Relaxed surfaces of Ag2CdSnS4 (Pm)

Miller indices refer to the conventional cell with roughly a = 6.8 Å, b = 4.1 Å, c = 7.2 Å, beta = 90.1°. A slab's termination, or an adsorbate's site, needn't be the most stable one. Unless it was free, the lattice is the bulk crystal's, which may come from another functional.

A (31-1) slab (12 Ag, 6 Cd, 24 S and 6 Sn atoms), relaxed in r2SCAN+rVV10 with the first 21 atoms held:
48
Lattice="8.2506 0 0 -2.3752 12.4401 0 0 0 27.618" pbc="T T F"
Ag 6.089 6.583 11.249
Sn 1.762 6.722 11.24
S 3.863 8.113 11.152
S -0.169 2.493 11.339
S 3.891 2.441 11.487
Cd 5.965 3.036 12.656
Ag 1.862 2.912 12.826
S 1.795 11.068 12.894
Ag -0.227 9.518 13.148
Sn 3.696 9.657 13.138
S 5.797 11.048 13.05
S 1.766 5.428 13.237
S 5.826 5.376 13.385
Cd -0.351 5.971 14.554
Ag 3.796 5.848 14.724
S 6.105 1.563 14.792
S 1.856 1.543 14.949
Ag 4.083 0.013 15.046
Sn 8.006 0.152 15.036
S 3.7 8.364 15.135
S -0.491 8.311 15.283
S 3.817 2.352 7.01
S -0.226 2.447 7.535
Sn 5.772 1.67 8.132
Ag 2.162 0.975 8.221
S 6.068 5.243 9.129
Ag 4.076 3.621 9.291
S 1.948 5.217 9.296
S 3.585 12.116 9.337
Sn -0.202 4.003 9.442
S -0.485 11.408 9.543
Ag 8.225 0.093 10.448
Cd 3.762 0.053 10.671
S -0.123 8.106 11.024
Ag 5.729 3.864 15.829
Cd 1.572 9.337 15.973
Ag 5.772 9.316 16.185
Sn 1.781 3.248 16.772
S -0.243 4.561 16.94
S 3.626 4.768 17
S 5.504 11.541 17.244
S 1.452 11.314 17.397
Ag -0.572 12.437 18.081
Cd 5.748 0.119 18.161
Ag 4.626 3.179 18.502
Cd 7.622 2.921 18.936
S 1.782 2.278 19.008
S 5.794 1.761 19.996

A (31-1) slab (18 Ag, 9 Cd, 36 S and 9 Sn atoms), relaxed in r2SCAN+rVV10 with the first 24 atoms held:
72
Lattice="8.2506 0 0 -2.3752 12.4401 0 0 0 33.3123" pbc="T T F"
Cd -0.351 5.971 14.554
Ag 3.796 5.848 14.724
S 6.105 1.563 14.792
S 1.856 1.543 14.949
Ag 4.083 0.013 15.046
Sn 8.006 0.152 15.036
S 3.7 8.364 15.135
S -0.491 8.311 15.283
Cd 1.584 8.906 16.452
Ag 5.73 8.783 16.622
S -0.211 4.498 16.69
S 3.791 4.478 16.847
Ag 6.017 2.948 16.944
Sn 1.69 3.087 16.934
S 5.634 11.299 17.033
S 1.444 11.246 17.181
Cd 3.518 11.842 18.35
Ag -0.586 11.718 18.52
S 1.723 7.433 18.588
S 5.725 7.413 18.745
Ag -0.299 5.883 18.842
Sn 3.624 6.022 18.833
S 1.693 1.794 18.931
S 5.753 1.741 19.079
S 3.917 2.329 7.296
S -0.216 2.537 7.692
Ag 1.938 1.171 8.345
Sn 5.839 1.607 8.434
S 2.1 5.234 9.399
S -0.34 11.407 9.374
S 6.227 5.344 9.482
S 3.804 11.99 9.478
Ag 4.295 3.699 9.551
Sn -0.05 4.036 9.636
Ag 0.279 0.109 10.579
S 0.037 8.275 10.664
Cd 1.546 12.094 10.776
S 3.984 8.21 11.194
Sn 1.9 6.874 11.252
S 3.968 2.112 11.472
S -0.042 2.454 11.468
Ag 6.549 6.794 11.576
Cd 5.995 2.96 12.608
Ag 2.097 3.026 12.796
Ag -0.219 9.016 12.97
S 1.666 10.881 13.036
S 5.774 11.122 13.03
Sn 3.735 9.677 13.139
S 1.769 5.485 13.226
S 5.814 5.306 13.385
Cd -0.41 2.42 20.263
Ag 3.689 2.365 20.334
Sn 6.193 9.475 20.322
S 3.901 10.463 20.573
Ag 1.859 8.781 20.812
S 0.239 10.986 20.82
S 3.588 4.862 20.934
S -0.653 4.743 21.085
Ag 5.884 0.304 21.552
Ag 5.598 6.102 21.744
Cd 1.377 5.827 21.756
Sn 2.295 0.193 22.575
S 0.083 1.159 22.588
S 6.136 8.352 22.564
S 4.154 1.714 22.844
S 1.834 7.729 23.191
Cd 3.863 9.142 23.269
Ag 0.025 9.293 23.63
Ag 2.632 12.323 24.21
Cd 5.641 11.772 24.496
S -0.162 11.492 24.73
S 3.747 10.568 25.329
